Relaxed surfaces of BaMg2F6 (Pnma)

Miller indices refer to the conventional cell with roughly a = 11.4 Å, b = 7.8 Å, c = 5.7 Å. A slab's termination, or an adsorbate's site, needn't be the most stable one. Unless it was free, the lattice is the bulk crystal's, which may come from another functional.

A (201) slab (12 Ba, 72 F and 24 Mg atoms), relaxed in r2SCAN:
108
Lattice="7.8934 0 0 0 15.7991 0 0 0 27.2322" pbc="T T F"
F 5.92 3.579 7.878
F 4.123 1.293 8.056
F 7.717 1.293 8.056
Mg 4.04 3.151 8.425
Mg 7.8 3.151 8.425
F 1.973 15.384 8.434
F 1.973 2.99 8.476
Ba 5.92 6.635 8.507
F 5.92 14.941 8.558
Mg 0.02 15.275 8.591
Mg 3.926 15.275 8.591
F 0.148 13.3 8.661
F 3.799 13.3 8.661
F 4.25 8.455 8.794
F 7.59 8.455 8.794
F 0.091 5.046 8.882
F 3.856 5.046 8.882
Ba 1.973 11.739 9.624
Ba 5.92 12.776 10.096
F 4.204 2.958 10.379
F 7.636 2.958 10.379
F 1.973 9.132 10.493
F 0.151 15.49 10.505
F 3.795 15.49 10.505
Mg 3.955 8.73 10.64
Mg 7.885 8.73 10.64
F 4.186 10.765 10.606
F 7.654 10.765 10.606
F 5.92 5.153 10.716
Ba 1.973 1.628 10.843
Mg 0.075 4.961 10.873
Mg 3.872 4.961 10.873
F 1.973 4.48 11.09
F 5.92 8.427 11.07
F 0.322 6.857 11.241
F 3.624 6.857 11.241
F 4.133 13.041 12.02
F 7.707 13.041 12.02
F 5.92 15.208 12.124
Ba 5.92 2.436 12.333
F 1.973 11.475 12.295
Mg 3.988 14.94 12.363
Mg 7.852 14.94 12.363
F 1.973 14.764 12.541
Mg 0.008 11.174 12.598
Mg 3.939 11.174 12.598
F 4.176 4.376 12.738
F 7.664 4.376 12.738
F 0.216 9.204 12.655
F 3.731 9.204 12.655
F 5.92 10.961 12.772
F 0.215 1.073 12.886
F 3.731 1.073 12.886
Ba 1.973 7.323 13.307
Ba 5.92 8.476 13.926
F 4.162 14.727 14.346
F 7.678 14.727 14.346
F 1.973 4.838 14.46
F 0.23 11.423 14.495
F 3.717 11.423 14.495
Mg 3.954 4.625 14.634
Mg 7.886 4.625 14.634
F 4.162 6.595 14.578
F 7.678 6.595 14.578
F 5.92 1.035 14.691
Mg 0.042 0.86 14.869
Mg 3.905 0.86 14.869
F 5.92 4.324 14.937
Ba 1.973 13.364 14.899
F 1.973 0.591 15.109
F 0.186 2.758 15.212
F 3.76 2.758 15.212
F 4.269 8.942 15.991
F 7.571 8.942 15.991
F 5.92 11.319 16.142
F 1.973 7.372 16.162
Mg 4.022 10.839 16.359
Mg 7.818 10.839 16.359
Ba 5.92 14.171 16.389
F 1.973 10.646 16.516
F 0.239 5.034 16.626
F 3.708 5.034 16.626
Mg 0.008 7.069 16.592
Mg 3.938 7.069 16.592
F 4.098 0.309 16.727
F 7.742 0.309 16.727
F 5.92 6.667 16.74
F 0.258 12.841 16.853
F 3.689 12.841 16.853
Ba 1.973 3.023 17.136
Ba 5.92 4.06 17.608
F 0.303 7.344 18.438
F 3.644 7.344 18.438
F 4.038 10.753 18.35
F 7.802 10.753 18.35
Mg 3.967 0.525 18.642
Mg 7.873 0.525 18.642
F 4.095 2.5 18.572
F 7.745 2.5 18.572
F 1.973 0.858 18.674
Ba 1.973 9.164 18.725
F 5.92 0.415 18.798
Mg 0.093 12.648 18.807
Mg 3.854 12.648 18.807
F 5.92 12.809 18.756
F 0.176 14.506 19.176
F 3.77 14.506 19.176
F 1.973 12.22 19.354

A (211) slab (12 Ba, 72 F and 24 Mg atoms), relaxed in r2SCAN:
108
Lattice="9.769 0 0 -2.9867 14.2692 0 0 0 26.5504" pbc="T T F"
F 8.382 3.569 8.029
F 0.087 1.398 8.429
F 5.726 5.646 8.432
F 6.749 10.874 8.382
F 4.441 13.083 8.627
Mg 0.335 3.287 8.763
F 4.844 1.788 8.915
F 0.689 5.237 9.036
F -0.419 12.093 8.951
Mg 8.743 0.091 9.094
F 2.262 3.112 9.051
Mg -1.364 10.378 9.094
F 2.785 8.121 9.178
Ba 3.199 5.715 9.343
Ba 1.945 13.428 9.289
Mg 6.656 6.907 9.454
F 7.333 8.642 9.624
F 0.193 9.435 9.553
Ba 6.73 3.438 9.878
F 2.663 0.321 10.032
F 6.813 13.246 10.125
Mg 3.433 2.077 10.237
F 7.997 5.876 10.22
F 7.54 0.928 10.317
F 2.652 10.691 10.51
Ba 5.263 11.111 10.456
F -0.375 3.45 10.585
Mg 1.749 8.86 10.59
Mg -1.113 12.901 10.659
F 5.283 6.786 10.751
F 4.279 3.805 10.907
Mg 0.046 5.474 10.91
F -1.793 11.017 10.916
F 0.517 7.342 11.183
F 4.994 0.981 11.395
F 0.72 12.57 11.402
F 1.863 4.942 11.562
F 3.407 12.922 11.677
F 2.45 2.299 11.944
F 3.069 7.993 11.935
Mg 6.833 0.512 12.158
Ba -1.484 8.797 12.242
F 5.661 9.128 12.195
F 0.974 9.822 12.258
Mg 2.106 11.482 12.297
F -1.596 13.506 12.425
F 7.098 2.488 12.545
F -0.869 5.166 12.619
Mg 4.847 7.313 12.559
Mg 3.287 4.037 12.69
F 8.611 0.155 12.857
Ba -0.04 2.644 13.042
F 6.681 6.78 13.231
F 6.07 11.618 13.246
F 4.104 5.683 13.304
F 3.493 10.521 13.32
Ba 3.432 0.388 13.508
F 4.549 2.876 13.693
F 1.273 12.135 13.932
Mg 6.887 13.264 13.86
F 6.062 0.544 14.005
Mg 5.326 9.987 13.992
F 2 3.795 14.125
Mg 8.068 5.819 14.254
F -0.57 7.479 14.292
Ba 1.888 8.504 14.308
Mg 6.328 2.519 14.392
F 4.512 8.173 14.355
F 0.941 0.733 14.606
F 7.104 9.308 14.616
F 6.767 4.379 14.873
F -1.459 12.358 14.989
F -0.316 4.731 15.149
F 8.166 2.05 15.155
F -0.112 9.959 15.367
F 2.198 6.284 15.634
Mg 0.359 11.827 15.641
F 5.895 13.496 15.643
F 4.89 10.515 15.8
Mg 1.518 4.4 15.891
F 7.522 6.609 16.041
Mg -1.345 8.44 15.961
F 0.779 13.851 15.966
Ba 4.911 6.19 16.095
F 5.62 2.103 16.233
Mg -0.042 0.955 16.313
F 2.176 11.425 16.33
F 3.361 4.055 16.425
F 0.728 2.711 16.519
Ba 3.444 13.862 16.673
F 2.841 8.659 16.926
F 0.211 7.866 16.997
Mg 3.518 10.394 17.096
Ba 6.975 11.585 17.208
Ba 8.228 3.872 17.261
F 7.388 9.18 17.372
Mg 4.418 2.94 17.457
Mg 1.768 6.922 17.456
F -0.285 12.064 17.514
F -1.858 14.189 17.499
F 8.316 1.243 17.635
F 0.823 5.207 17.6
Mg 0.07 14.013 17.788
F 5.732 4.218 17.923
F 3.304 1.634 18.121
F 4.448 11.654 18.119
F 3.425 6.426 18.168
F 1.791 13.731 18.521
